Relaxed structures from a DFT study of an adlayer of NO on Ni-terminated δ-Ni2Si(100) (axes b < a < c)

They can include metastable forms and reference structures, such as a clean host or a free molecule. Learned potentials proposed many of the starting structures, and made any amorphous part.

A slab (N5Ni48O5Si24), relaxed in rev-vdW-DF2 with the first 32 atoms held:
82
Lattice="10.2355 0 0 -0.551 10.2207 0 0 0 22.5" pbc="T T F"
Ni 0.311 1.679 6
Ni 7.85 4.234 6
Ni 5.154 6.789 6
Ni 2.457 9.344 6
Ni 4.737 0.949 6.646
Ni 2.041 3.504 6.646
Ni 9.58 6.059 6.646
Ni 6.883 8.614 6.646
Si 9.008 0.055 6.872
Si 6.311 2.61 6.872
Si 3.615 5.165 6.872
Si 0.918 7.72 6.872
Si 2.542 1.332 7.232
Si -0.155 3.887 7.232
Si 7.384 6.443 7.232
Si 4.687 8.998 7.232
Ni 8.507 2.226 7.459
Ni 5.81 4.782 7.459
Ni 3.114 7.337 7.459
Ni 0.417 9.892 7.459
Ni 6.777 0.401 8.104
Ni 4.081 2.956 8.104
Ni 1.384 5.511 8.104
Ni 8.923 8.067 8.104
Ni 0.762 2.154 8.508
Ni 8.3 4.709 8.508
Ni 5.604 7.264 8.508
Ni 2.907 9.819 8.508
Ni 9.268 0.329 9.154
Ni 6.571 2.884 9.154
Ni 3.874 5.439 9.154
Ni 1.178 7.994 9.154
Si 4.997 1.213 9.323
Si 2.3 3.775 9.306
Si 9.836 6.332 9.306
Si 7.133 8.887 9.322
Si 8.745 2.478 9.767
Si 6.04 5.034 9.776
Si 3.349 7.585 9.756
Si 0.657 10.136 9.775
Ni 2.784 1.587 9.896
Ni 0.096 4.152 9.894
Ni 7.625 6.698 9.896
Ni 4.927 9.25 9.94
Ni 7.202 0.853 10.574
Ni 4.511 3.376 10.581
Ni 1.823 5.974 10.603
Ni 9.321 8.518 10.581
Ni 0.361 1.734 11.04
Ni 7.903 4.286 11.039
Ni 5.176 6.859 11.033
Ni 2.526 9.371 11.032
Ni 2.047 3.501 11.544
Ni 9.576 6.067 11.544
Ni 4.749 0.957 11.579
Ni 6.893 8.625 11.576
Si 8.998 0.041 12.026
Si 6.295 2.594 12.039
Si 3.586 5.123 12.009
Si 0.881 7.69 12.009
Si 2.551 1.312 12.191
Ni 8.514 2.236 12.24
Si -0.161 3.881 12.182
Ni 5.805 4.778 12.216
Si 7.363 6.448 12.189
Ni 0.417 9.886 12.216
Si 4.749 9.064 12.268
Ni 3.065 7.283 12.354
Ni 6.856 0.457 13.038
Ni 4.051 2.969 13.033
Ni 8.938 8.037 13.033
Ni 1.317 5.454 13.051
N 3.934 8.191 13.668
N 6.964 0.376 14.701
N 3.973 3.093 14.695
N 1.302 5.512 14.716
N 9.025 7.995 14.698
O 3.976 8.199 14.885
O 7.262 0.33 15.823
O 3.751 3.282 15.82
O 9.176 7.818 15.837
O 1.147 5.521 15.867

A slab (N6Ni48O6Si24), relaxed in rev-vdW-DF2 with the first 32 atoms held:
84
Lattice="10.2355 0 0 -0.551 10.2207 0 0 0 22.5" pbc="T T F"
Ni 0.311 1.679 6
Ni 7.85 4.234 6
Ni 5.154 6.789 6
Ni 2.457 9.344 6
Ni 4.737 0.949 6.646
Ni 2.041 3.504 6.646
Ni 9.58 6.059 6.646
Ni 6.883 8.614 6.646
Si 9.008 0.055 6.872
Si 6.311 2.61 6.872
Si 3.615 5.165 6.872
Si 0.918 7.72 6.872
Si 2.542 1.332 7.232
Si -0.155 3.887 7.232
Si 7.384 6.443 7.232
Si 4.687 8.998 7.232
Ni 8.507 2.226 7.459
Ni 5.81 4.782 7.459
Ni 3.114 7.337 7.459
Ni 0.417 9.892 7.459
Ni 6.777 0.401 8.104
Ni 4.081 2.956 8.104
Ni 1.384 5.511 8.104
Ni 8.923 8.067 8.104
Ni 0.762 2.154 8.508
Ni 8.3 4.709 8.508
Ni 5.604 7.264 8.508
Ni 2.907 9.819 8.508
Ni 9.268 0.329 9.154
Ni 6.571 2.884 9.154
Ni 3.874 5.439 9.154
Ni 1.178 7.994 9.154
Si 4.998 1.222 9.3
Si 2.291 3.782 9.315
Si 9.845 6.324 9.318
Si 7.143 8.89 9.303
Si 6.069 5.046 9.686
Si 8.73 2.483 9.773
Si 3.366 7.576 9.781
Si 0.655 10.153 9.773
Ni 2.803 1.609 9.887
Ni 0.072 4.132 9.943
Ni 7.631 6.702 9.883
Ni 4.935 9.255 9.893
Ni 7.209 0.852 10.598
Ni 4.562 3.492 10.65
Ni 1.8 5.953 10.568
Ni 9.348 8.484 10.578
Ni 0.336 1.749 11.031
Ni 2.51 9.395 11.035
Ni 7.768 4.26 11.077
Ni 5.224 6.678 11.108
Ni 4.731 0.959 11.538
Ni 6.86 8.593 11.536
Ni 2.072 3.512 11.566
Ni 9.583 6.033 11.566
Si 6.262 2.584 12.022
Si 0.893 7.688 12.019
Si 8.413 10.216 12.008
Si 3.621 5.144 12.05
Si 7.4 6.423 12.146
Si 2.499 1.316 12.155
Ni 3.117 7.338 12.216
Si 4.672 8.972 12.175
Ni 0.395 9.871 12.207
Ni 8.451 2.165 12.333
Si -0.071 3.937 12.262
Ni 5.86 4.776 12.803
Ni 6.72 0.331 13.04
Ni 1.457 5.571 13.034
Ni 8.875 8.044 13.025
Ni 4.066 2.889 13.055
N 9.299 3.099 13.643
N 6.186 4.789 14.466
N 6.819 0.263 14.704
N 4.165 2.687 14.714
N 1.382 5.661 14.698
N 8.821 8.065 14.692
O 9.253 3.193 14.86
O 6.57 4.471 15.518
O 6.94 0.039 15.838
O 4.496 2.429 15.8
O 1.381 5.912 15.832
O 8.625 8.083 15.838

A slab (N6Ni48O6Si24), relaxed in rev-vdW-DF2 with the first 32 atoms held:
84
Lattice="10.2355 0 0 -0.551 10.2207 0 0 0 22.5" pbc="T T F"
Ni 0.311 1.679 6
Ni 7.85 4.234 6
Ni 5.154 6.789 6
Ni 2.457 9.344 6
Ni 4.737 0.949 6.646
Ni 2.041 3.504 6.646
Ni 9.58 6.059 6.646
Ni 6.883 8.614 6.646
Si 9.008 0.055 6.872
Si 6.311 2.61 6.872
Si 3.615 5.165 6.872
Si 0.918 7.72 6.872
Si 2.542 1.332 7.232
Si -0.155 3.887 7.232
Si 7.384 6.443 7.232
Si 4.687 8.998 7.232
Ni 8.507 2.226 7.459
Ni 5.81 4.782 7.459
Ni 3.114 7.337 7.459
Ni 0.417 9.892 7.459
Ni 6.777 0.401 8.104
Ni 4.081 2.956 8.104
Ni 1.384 5.511 8.104
Ni 8.923 8.067 8.104
Ni 0.762 2.154 8.508
Ni 8.3 4.709 8.508
Ni 5.604 7.264 8.508
Ni 2.907 9.819 8.508
Ni 9.268 0.329 9.154
Ni 6.571 2.884 9.154
Ni 3.874 5.439 9.154
Ni 1.178 7.994 9.154
Si 5.003 1.214 9.324
Si 2.3 3.777 9.299
Si 9.842 6.333 9.305
Si 7.134 8.893 9.319
Si 6.064 5.052 9.686
Si 8.734 2.49 9.782
Si 3.36 7.571 9.773
Si 0.669 10.14 9.773
Ni 2.808 1.606 9.89
Ni 0.088 4.145 9.894
Ni 7.633 6.702 9.882
Ni 4.923 9.238 9.946
Ni 7.193 0.843 10.571
Ni 1.802 5.97 10.59
Ni 9.322 8.512 10.575
Ni 4.593 3.466 10.652
Ni 0.364 1.727 11.033
Ni 2.538 9.367 11.036
Ni 7.747 4.291 11.105
Ni 5.195 6.697 11.074
Ni 2.061 3.484 11.535
Ni 9.569 6.024 11.539
Ni 4.755 0.968 11.581
Ni 6.867 8.613 11.566
Si 8.988 0.019 12.021
Si 3.59 5.11 11.999
Si 0.87 7.663 12.016
Si 6.294 2.615 12.076
Si 7.375 6.454 12.146
Si 2.534 1.283 12.16
Ni 8.514 2.22 12.21
Si -0.166 3.862 12.182
Ni 0.408 9.862 12.207
Ni 3.068 7.269 12.332
Si 4.739 9.066 12.27
Ni 5.824 4.806 12.787
Ni 6.854 0.457 13.038
Ni 1.37 5.414 13.031
Ni 8.925 8.003 13.022
Ni 4.056 2.9 13.056
N 4.052 8.068 13.644
N 6.07 4.961 14.456
N 7.002 0.309 14.695
N 4.159 2.739 14.722
N 1.581 5.332 14.687
N 9.04 7.901 14.685
O 4.362 7.796 14.795
O 6.418 4.767 15.55
O 7.358 0.152 15.79
O 4.528 2.494 15.798
O 1.929 5.042 15.758
O 9.246 7.602 15.789

A slab (N6Ni48O6Si24), relaxed in rev-vdW-DF2 with the first 32 atoms held:
84
Lattice="10.2355 0 0 -0.551 10.2207 0 0 0 22.5" pbc="T T F"
Ni 0.311 1.679 6
Ni 7.85 4.234 6
Ni 5.154 6.789 6
Ni 2.457 9.344 6
Ni 4.737 0.949 6.646
Ni 2.041 3.504 6.646
Ni 9.58 6.059 6.646
Ni 6.883 8.614 6.646
Si 9.008 0.055 6.872
Si 6.311 2.61 6.872
Si 3.615 5.165 6.872
Si 0.918 7.72 6.872
Si 2.542 1.332 7.232
Si -0.155 3.887 7.232
Si 7.384 6.443 7.232
Si 4.687 8.998 7.232
Ni 8.507 2.226 7.459
Ni 5.81 4.782 7.459
Ni 3.114 7.337 7.459
Ni 0.417 9.892 7.459
Ni 6.777 0.401 8.104
Ni 4.081 2.956 8.104
Ni 1.384 5.511 8.104
Ni 8.923 8.067 8.104
Ni 0.762 2.154 8.508
Ni 8.3 4.709 8.508
Ni 5.604 7.264 8.508
Ni 2.907 9.819 8.508
Ni 9.268 0.329 9.154
Ni 6.571 2.884 9.154
Ni 3.874 5.439 9.154
Ni 1.178 7.994 9.154
Si 4.998 1.222 9.3
Si 2.291 3.781 9.314
Si 9.845 6.324 9.321
Si 7.144 8.89 9.303
Si 6.07 5.046 9.685
Si 8.73 2.482 9.773
Si 3.367 7.576 9.78
Si 0.655 10.151 9.774
Ni 2.803 1.608 9.887
Ni 0.072 4.132 9.945
Ni 7.631 6.702 9.883
Ni 4.935 9.255 9.893
Ni 7.209 0.852 10.598
Ni 4.562 3.49 10.646
Ni 1.796 5.957 10.566
Ni 9.348 8.482 10.579
Ni 0.335 1.748 11.033
Ni 2.512 9.394 11.034
Ni 7.768 4.261 11.076
Ni 5.226 6.68 11.109
Ni 4.732 0.958 11.538
Ni 6.862 8.593 11.536
Ni 2.075 3.508 11.565
Ni 9.586 6.031 11.57
Si 6.263 2.584 12.022
Si 3.628 5.144 12.041
Si 0.892 7.682 12.03
Si 8.415 10.216 12.007
Si 7.403 6.423 12.148
Si 2.501 1.312 12.155
Ni 3.116 7.338 12.215
Si 4.674 8.97 12.175
Ni 0.398 9.868 12.206
Ni 8.452 2.165 12.333
Si -0.071 3.939 12.266
Ni 5.861 4.775 12.804
Ni 6.719 0.332 13.04
Ni 1.488 5.542 13.032
Ni 8.876 8.042 13.027
Ni 4.073 2.885 13.052
N 9.305 3.091 13.645
N 6.191 4.784 14.467
N 6.804 0.272 14.705
N 4.152 2.699 14.715
N 1.627 5.428 14.693
N 8.801 8.078 14.692
O 9.282 3.158 14.864
O 6.584 4.456 15.513
O 6.896 0.065 15.845
O 4.485 2.44 15.8
O 2.015 5.292 15.781
O 8.585 8.104 15.834

A slab (N8Ni48O8Si24), relaxed in rev-vdW-DF2 with the first 32 atoms held:
88
Lattice="10.2355 0 0 -0.551 10.2207 0 0 0 22.5" pbc="T T F"
Ni 0.311 1.679 6
Ni 7.85 4.234 6
Ni 5.154 6.789 6
Ni 2.457 9.344 6
Ni 4.737 0.949 6.646
Ni 2.041 3.504 6.646
Ni 9.58 6.059 6.646
Ni 6.883 8.614 6.646
Si 9.008 0.055 6.872
Si 6.311 2.61 6.872
Si 3.615 5.165 6.872
Si 0.918 7.72 6.872
Si 2.542 1.332 7.232
Si -0.155 3.887 7.232
Si 7.384 6.443 7.232
Si 4.687 8.998 7.232
Ni 8.507 2.226 7.459
Ni 5.81 4.782 7.459
Ni 3.114 7.337 7.459
Ni 0.417 9.892 7.459
Ni 6.777 0.401 8.104
Ni 4.081 2.956 8.104
Ni 1.384 5.511 8.104
Ni 8.923 8.067 8.104
Ni 0.762 2.154 8.508
Ni 8.3 4.709 8.508
Ni 5.604 7.264 8.508
Ni 2.907 9.819 8.508
Ni 9.268 0.329 9.154
Ni 6.571 2.884 9.154
Ni 3.874 5.439 9.154
Ni 1.178 7.994 9.154
Si 4.991 1.23 9.323
Si 2.297 3.77 9.326
Si 9.831 6.33 9.326
Si 7.15 8.883 9.323
Si 3.372 7.609 9.692
Si 8.748 2.481 9.78
Si 6.046 5.046 9.775
Si 0.668 10.142 9.776
Ni 2.787 1.583 9.944
Ni 0.104 4.161 9.927
Ni 7.62 6.701 9.944
Ni 4.941 9.266 9.872
Ni 7.198 0.842 10.585
Ni 4.51 3.423 10.584
Ni 1.871 6.026 10.63
Ni 9.364 8.52 10.583
Ni 0.377 1.745 10.996
Ni 7.913 4.302 10.996
Ni 5.064 6.836 11.065
Ni 2.51 9.255 11.063
Ni 4.696 0.948 11.569
Ni 2.058 3.554 11.59
Ni 9.625 6.081 11.589
Ni 6.881 8.579 11.569
Si 8.958 0.007 11.996
Si 6.265 2.558 11.992
Si 3.6 5.202 12.041
Si 0.951 7.707 12.037
Si 4.692 9.003 12.137
Si -0.102 3.946 12.236
Si 2.571 1.434 12.275
Ni 8.457 2.174 12.287
Ni 5.801 4.751 12.293
Si 7.481 6.483 12.277
Ni 0.39 9.88 12.29
Ni 3.17 7.397 12.816
Ni 6.715 0.362 13.035
Ni 4.097 3.044 13.055
Ni 1.437 5.563 13.079
Ni 9.001 8.099 13.054
N 1.876 0.437 13.643
N 9.312 3.079 13.616
N 6.539 5.716 13.646
N 3.357 7.585 14.484
N 6.607 0.492 14.695
N 4.087 3.151 14.721
N 9.13 8.097 14.718
O 2.115 0.186 14.813
O 9.331 3.105 14.836
N 1.359 5.455 14.752
O 6.303 5.915 14.825
O 3.392 7.566 15.644
O 6.334 0.662 15.81
O 4.06 3.485 15.831
O 9.461 8.121 15.828
O 1.514 5.551 15.898

A slab (N8Ni48O8Si24), relaxed in rev-vdW-DF2 with the first 32 atoms held:
88
Lattice="10.2355 0 0 -0.551 10.2207 0 0 0 22.5" pbc="T T F"
Ni 0.311 1.679 6
Ni 7.85 4.234 6
Ni 5.154 6.789 6
Ni 2.457 9.344 6
Ni 4.737 0.949 6.646
Ni 2.041 3.504 6.646
Ni 9.58 6.059 6.646
Ni 6.883 8.614 6.646
Si 9.008 0.055 6.872
Si 6.311 2.61 6.872
Si 3.615 5.165 6.872
Si 0.918 7.72 6.872
Si 2.542 1.332 7.232
Si -0.155 3.887 7.232
Si 7.384 6.443 7.232
Si 4.687 8.998 7.232
Ni 8.507 2.226 7.459
Ni 5.81 4.782 7.459
Ni 3.114 7.337 7.459
Ni 0.417 9.892 7.459
Ni 6.777 0.401 8.104
Ni 4.081 2.956 8.104
Ni 1.384 5.511 8.104
Ni 8.923 8.067 8.104
Ni 0.762 2.154 8.508
Ni 8.3 4.709 8.508
Ni 5.604 7.264 8.508
Ni 2.907 9.819 8.508
Ni 9.268 0.329 9.154
Ni 6.571 2.884 9.154
Ni 3.874 5.439 9.154
Ni 1.178 7.994 9.154
Si 4.994 1.233 9.301
Si 2.297 3.779 9.315
Si 9.836 6.323 9.316
Si 7.143 8.881 9.281
Si 6.064 5.061 9.702
Si 3.386 7.59 9.714
Si 0.691 10.16 9.733
Si 8.734 2.491 9.779
Ni 2.804 1.608 9.906
Ni 0.082 4.14 9.934
Ni 7.635 6.707 9.936
Ni 4.933 9.259 9.866
Ni 7.166 0.854 10.571
Ni 1.869 5.966 10.588
Ni 9.397 8.538 10.57
Ni 4.555 3.487 10.663
Ni 0.346 1.667 11.035
Ni 7.774 4.269 11.087
Ni 2.481 9.261 11.088
Ni 5.096 6.678 11.17
Ni 4.691 0.923 11.534
Ni 6.889 8.57 11.512
Ni 2.037 3.502 11.561
Ni 9.557 6.095 11.572
Si 8.973 0.039 11.832
Si 0.961 7.674 11.869
Si 6.236 2.534 12.036
Si 3.574 5.134 12.086
Si 4.695 8.957 12.116
Si 2.478 1.282 12.169
Si -0.118 3.965 12.228
Si 7.277 6.341 12.207
Ni 8.436 2.16 12.302
Ni 0.421 9.849 12.506
Ni 5.776 4.659 12.797
Ni 3.171 7.365 12.784
Ni 6.703 0.318 13.002
Ni 1.424 5.551 13.024
Ni 8.975 8.228 13.047
Ni 4.002 2.839 13.054
N 9.315 3.073 13.607
N 7.779 7.1 13.825
N -0.086 9.093 14.135
N 6.116 4.627 14.478
N 3.467 7.423 14.464
N 6.688 0.237 14.668
N 4.005 2.612 14.712
N 1.462 5.322 14.691
O 9.328 3.129 14.827
O 7.362 6.928 14.964
O 0.38 8.972 15.221
O 6.435 4.129 15.478
O 3.926 7.021 15.457
O 6.468 0.147 15.803
O 4.264 2.317 15.805
O 1.867 5.09 15.755

A slab (N8Ni48O8Si24), relaxed in rev-vdW-DF2 with the first 32 atoms held:
88
Lattice="10.2355 0 0 -0.551 10.2207 0 0 0 22.5" pbc="T T F"
Ni 0.311 1.679 6
Ni 7.85 4.234 6
Ni 5.154 6.789 6
Ni 2.457 9.344 6
Ni 4.737 0.949 6.646
Ni 2.041 3.504 6.646
Ni 9.58 6.059 6.646
Ni 6.883 8.614 6.646
Si 9.008 0.055 6.872
Si 6.311 2.61 6.872
Si 3.615 5.165 6.872
Si 0.918 7.72 6.872
Si 2.542 1.332 7.232
Si -0.155 3.887 7.232
Si 7.384 6.443 7.232
Si 4.687 8.998 7.232
Ni 8.507 2.226 7.459
Ni 5.81 4.782 7.459
Ni 3.114 7.337 7.459
Ni 0.417 9.892 7.459
Ni 6.777 0.401 8.104
Ni 4.081 2.956 8.104
Ni 1.384 5.511 8.104
Ni 8.923 8.067 8.104
Ni 0.762 2.154 8.508
Ni 8.3 4.709 8.508
Ni 5.604 7.264 8.508
Ni 2.907 9.819 8.508
Ni 9.268 0.329 9.154
Ni 6.571 2.884 9.154
Ni 3.874 5.439 9.154
Ni 1.178 7.994 9.154
Si 4.991 1.23 9.323
Si 2.297 3.77 9.326
Si 9.831 6.33 9.326
Si 7.15 8.883 9.323
Si 3.373 7.609 9.692
Si 8.748 2.48 9.78
Si 6.047 5.046 9.775
Si 0.668 10.142 9.776
Ni 2.787 1.583 9.943
Ni 0.104 4.161 9.927
Ni 7.619 6.7 9.944
Ni 4.942 9.266 9.872
Ni 7.198 0.841 10.586
Ni 4.511 3.423 10.585
Ni 1.871 6.025 10.629
Ni 9.364 8.52 10.583
Ni 0.378 1.744 10.997
Ni 7.913 4.301 10.995
Ni 5.065 6.835 11.065
Ni 2.51 9.254 11.063
Ni 4.697 0.947 11.568
Ni 2.06 3.553 11.59
Ni 9.626 6.08 11.589
Ni 6.882 8.578 11.569
Si 8.959 0.006 11.997
Si 6.266 2.557 11.991
Si 3.601 5.201 12.043
Si 0.951 7.705 12.035
Si 4.692 9.002 12.136
Si -0.101 3.946 12.236
Si 2.571 1.431 12.275
Ni 8.458 2.173 12.288
Ni 5.802 4.75 12.292
Si 7.482 6.482 12.277
Ni 0.391 9.879 12.291
Ni 3.171 7.396 12.815
Ni 6.715 0.359 13.036
Ni 4.099 3.041 13.056
Ni 1.443 5.557 13.079
Ni 9.003 8.097 13.053
N 1.882 0.432 13.644
N 9.317 3.074 13.617
N 6.548 5.707 13.646
N 3.369 7.573 14.483
N 6.604 0.465 14.697
N 4.098 3.132 14.722
N 9.144 8.087 14.716
O 2.131 0.172 14.809
O 9.35 3.088 14.836
N 1.391 5.424 14.751
O 6.33 5.89 14.832
O 3.446 7.514 15.64
O 6.329 0.591 15.816
O 4.086 3.436 15.841
O 9.497 8.095 15.82
O 1.603 5.465 15.892

A slab (N8Ni48O8Si24), relaxed in rev-vdW-DF2 with the first 32 atoms held:
88
Lattice="10.2355 0 0 -0.551 10.2207 0 0 0 22.5" pbc="T T F"
Ni 0.311 1.679 6
Ni 7.85 4.234 6
Ni 5.154 6.789 6
Ni 2.457 9.344 6
Ni 4.737 0.949 6.646
Ni 2.041 3.504 6.646
Ni 9.58 6.059 6.646
Ni 6.883 8.614 6.646
Si 9.008 0.055 6.872
Si 6.311 2.61 6.872
Si 3.615 5.165 6.872
Si 0.918 7.72 6.872
Si 2.542 1.332 7.232
Si -0.155 3.887 7.232
Si 7.384 6.443 7.232
Si 4.687 8.998 7.232
Ni 8.507 2.226 7.459
Ni 5.81 4.782 7.459
Ni 3.114 7.337 7.459
Ni 0.417 9.892 7.459
Ni 6.777 0.401 8.104
Ni 4.081 2.956 8.104
Ni 1.384 5.511 8.104
Ni 8.923 8.067 8.104
Ni 0.762 2.154 8.508
Ni 8.3 4.709 8.508
Ni 5.604 7.264 8.508
Ni 2.907 9.819 8.508
Ni 9.268 0.329 9.154
Ni 6.571 2.884 9.154
Ni 3.874 5.439 9.154
Ni 1.178 7.994 9.154
Si 4.994 1.231 9.295
Si 2.296 3.776 9.313
Si 9.835 6.322 9.307
Si 7.144 8.88 9.291
Si 6.057 5.067 9.704
Si 3.376 7.6 9.716
Si 0.686 10.166 9.731
Si 8.73 2.495 9.777
Ni 2.802 1.607 9.911
Ni 0.084 4.143 9.935
Ni 7.637 6.707 9.938
Ni 4.931 9.258 9.864
Ni 7.16 0.855 10.57
Ni 1.868 5.976 10.594
Ni 9.401 8.54 10.57
Ni 4.555 3.477 10.659
Ni 0.34 1.693 11.028
Ni 7.743 4.277 11.098
Ni 5.074 6.74 11.146
Ni 2.453 9.297 11.085
Ni 4.7 0.933 11.526
Ni 6.897 8.564 11.529
Ni 2.044 3.51 11.565
Ni 9.568 6.082 11.559
Si 8.965 0.046 11.81
Si 0.955 7.694 11.891
Si 6.237 2.56 12.033
Si 3.563 5.149 12.044
Si 4.695 8.979 12.115
Si 2.478 1.296 12.183
Si -0.109 3.948 12.23
Si 7.289 6.343 12.209
Ni 8.431 2.169 12.301
Ni 0.39 9.895 12.512
Ni 3.118 7.418 12.75
Ni 5.699 4.746 12.767
Ni 6.708 0.327 13.001
Ni 1.389 5.584 13.029
Ni 9.045 8.182 13.041
Ni 4.005 2.828 13.058
N 9.294 3.089 13.615
N 7.955 6.963 13.834
N -0.362 9.379 14.136
N 5.599 5.077 14.45
N 3.14 7.776 14.42
N 6.705 0.281 14.668
N 3.916 2.511 14.697
N 1.079 5.714 14.676
O 9.246 3.186 14.829
O 7.725 6.615 14.986
O -0.488 9.802 15.238
O 5.016 5.439 15.39
O 2.714 8.288 15.379
O 0.809 6.121 15.728
O 6.499 0.211 15.808
O 3.845 2.059 15.764

A slab (N10Ni48O10Si24), relaxed in rev-vdW-DF2 with the first 32 atoms held:
92
Lattice="10.2355 0 0 -0.551 10.2207 0 0 0 22.5" pbc="T T F"
Ni 0.311 1.679 6
Ni 7.85 4.234 6
Ni 5.154 6.789 6
Ni 2.457 9.344 6
Ni 4.737 0.949 6.646
Ni 2.041 3.504 6.646
Ni 9.58 6.059 6.646
Ni 6.883 8.614 6.646
Si 9.008 0.055 6.872
Si 6.311 2.61 6.872
Si 3.615 5.165 6.872
Si 0.918 7.72 6.872
Si 2.542 1.332 7.232
Si -0.155 3.887 7.232
Si 7.384 6.443 7.232
Si 4.687 8.998 7.232
Ni 8.507 2.226 7.459
Ni 5.81 4.782 7.459
Ni 3.114 7.337 7.459
Ni 0.417 9.892 7.459
Ni 6.777 0.401 8.104
Ni 4.081 2.956 8.104
Ni 1.384 5.511 8.104
Ni 8.923 8.067 8.104
Ni 0.762 2.154 8.508
Ni 8.3 4.709 8.508
Ni 5.604 7.264 8.508
Ni 2.907 9.819 8.508
Ni 9.268 0.329 9.154
Ni 6.571 2.884 9.154
Ni 3.874 5.439 9.154
Ni 1.178 7.994 9.154
Si 4.979 1.217 9.287
Si 2.287 3.765 9.308
Si 9.82 6.321 9.272
Si 7.136 8.866 9.287
Si 8.754 2.488 9.728
Si 3.375 7.616 9.708
Si 0.69 10.185 9.732
Si 6.067 5.056 9.759
Ni 0.07 4.141 9.887
Ni 7.637 6.698 9.931
Ni 4.958 9.275 9.896
Ni 2.796 1.617 9.953
Ni 1.774 5.968 10.517
Ni 9.427 8.51 10.544
Ni 4.494 3.459 10.636
Ni 7.214 0.84 10.673
Ni 0.346 1.776 11.074
Ni 7.923 4.255 11.1
Ni 5.155 6.881 11.078
Ni 2.489 9.334 11.064
Ni 4.714 0.971 11.533
Ni 9.581 6.16 11.54
Ni 6.987 8.609 11.542
Ni 2.111 3.572 11.589
Si 9.105 0.078 11.676
Si 6.392 2.679 11.726
Si 3.582 5.336 11.794
Si 1.002 7.72 11.886
Si 4.703 9.004 12.129
Si 2.491 1.306 12.235
Si -0.034 4.063 12.165
Si 7.336 6.374 12.26
Ni 5.719 4.802 12.441
Ni 0.436 9.88 12.473
Ni 8.527 2.103 12.691
Ni 3.134 7.47 12.759
Ni 1.464 5.659 12.963
Ni 9.036 8.225 13.038
Ni 6.415 0.985 13.436
Ni 4.633 2.783 13.364
N 2.782 2.448 13.653
N 9.483 3.359 13.657
N 5.594 9.327 13.675
N 7.906 7.093 13.895
N 5.023 4.49 14.089
N -0.197 9.264 14.124
N 8.05 1.199 14.216
N 3.257 7.696 14.459
N 1.28 5.59 14.634
N 5.207 1.609 14.652
O 2.191 2.597 14.721
O 5.546 8.767 14.77
O 9.586 3.576 14.85
O 7.559 6.919 15.046
O 4.605 5.002 15.074
O 8.446 1.19 15.328
O 0.056 9.393 15.274
O 2.83 7.929 15.512
O 4.778 1.238 15.689
O 1.202 5.868 15.753

A slab (N10Ni48O10Si24), relaxed in rev-vdW-DF2 with the first 32 atoms held:
92
Lattice="10.2355 0 0 -0.551 10.2207 0 0 0 22.5" pbc="T T F"
Ni 0.311 1.679 6
Ni 7.85 4.234 6
Ni 5.154 6.789 6
Ni 2.457 9.344 6
Ni 4.737 0.949 6.646
Ni 2.041 3.504 6.646
Ni 9.58 6.059 6.646
Ni 6.883 8.614 6.646
Si 9.008 0.055 6.872
Si 6.311 2.61 6.872
Si 3.615 5.165 6.872
Si 0.918 7.72 6.872
Si 2.542 1.332 7.232
Si -0.155 3.887 7.232
Si 7.384 6.443 7.232
Si 4.687 8.998 7.232
Ni 8.507 2.226 7.459
Ni 5.81 4.782 7.459
Ni 3.114 7.337 7.459
Ni 0.417 9.892 7.459
Ni 6.777 0.401 8.104
Ni 4.081 2.956 8.104
Ni 1.384 5.511 8.104
Ni 8.923 8.067 8.104
Ni 0.762 2.154 8.508
Ni 8.3 4.709 8.508
Ni 5.604 7.264 8.508
Ni 2.907 9.819 8.508
Ni 9.268 0.329 9.154
Ni 6.571 2.884 9.154
Ni 3.874 5.439 9.154
Ni 1.178 7.994 9.154
Si 4.992 1.225 9.306
Si 2.304 3.782 9.32
Si 9.841 6.329 9.306
Si 7.135 8.881 9.273
Si 8.775 2.503 9.702
Si 6.069 5.048 9.723
Si 3.365 7.609 9.723
Si 0.678 10.174 9.702
Ni 2.793 1.597 9.917
Ni 0.096 4.153 9.917
Ni 7.632 6.705 9.914
Ni 4.936 9.26 9.914
Ni 7.205 0.917 10.586
Ni 4.51 3.473 10.625
Ni 1.877 5.968 10.625
Ni 9.415 8.522 10.585
Ni 0.28 1.646 11.089
Ni 7.818 4.111 11.133
Ni 2.335 9.306 11.134
Ni 5.025 6.653 11.175
Ni 4.716 0.869 11.542
Ni 9.501 6.034 11.542
Ni 6.837 8.566 11.495
Ni 2.02 3.482 11.561
Si 8.978 0.024 11.733
Si 6.241 2.558 11.936
Si 0.869 7.648 11.936
Si 3.543 5.089 12.148
Si 7.217 6.287 12.146
Si 4.541 8.823 12.146
Si 2.541 1.334 12.197
Si -0.153 3.887 12.197
Ni 8.438 2.081 12.812
Ni 5.783 4.647 12.789
Ni 2.98 7.303 12.789
Ni 0.274 9.817 12.812
Ni 6.782 0.343 12.986
Ni 4.091 2.878 13.02
Ni 1.305 5.518 13.021
Ni 8.865 8.068 12.986
N 1.88 0.729 13.77
N 9.51 3.197 13.77
N 7.648 7.008 13.784
N 5.24 9.289 13.784
N 7.701 1.181 14.261
N 9.651 9.031 14.261
N 6.168 4.609 14.467
N 2.923 7.685 14.466
N 4.157 2.525 14.669
N 0.951 5.565 14.67
O 7.275 6.853 14.935
O 5.109 8.905 14.934
O 2.025 0.948 14.96
O 9.718 3.357 14.961
O 7.867 1.204 15.429
O 6.505 4.083 15.446
O 2.379 7.996 15.445
O 9.665 9.197 15.429
O 4.612 2.333 15.718
O 0.738 6.007 15.72
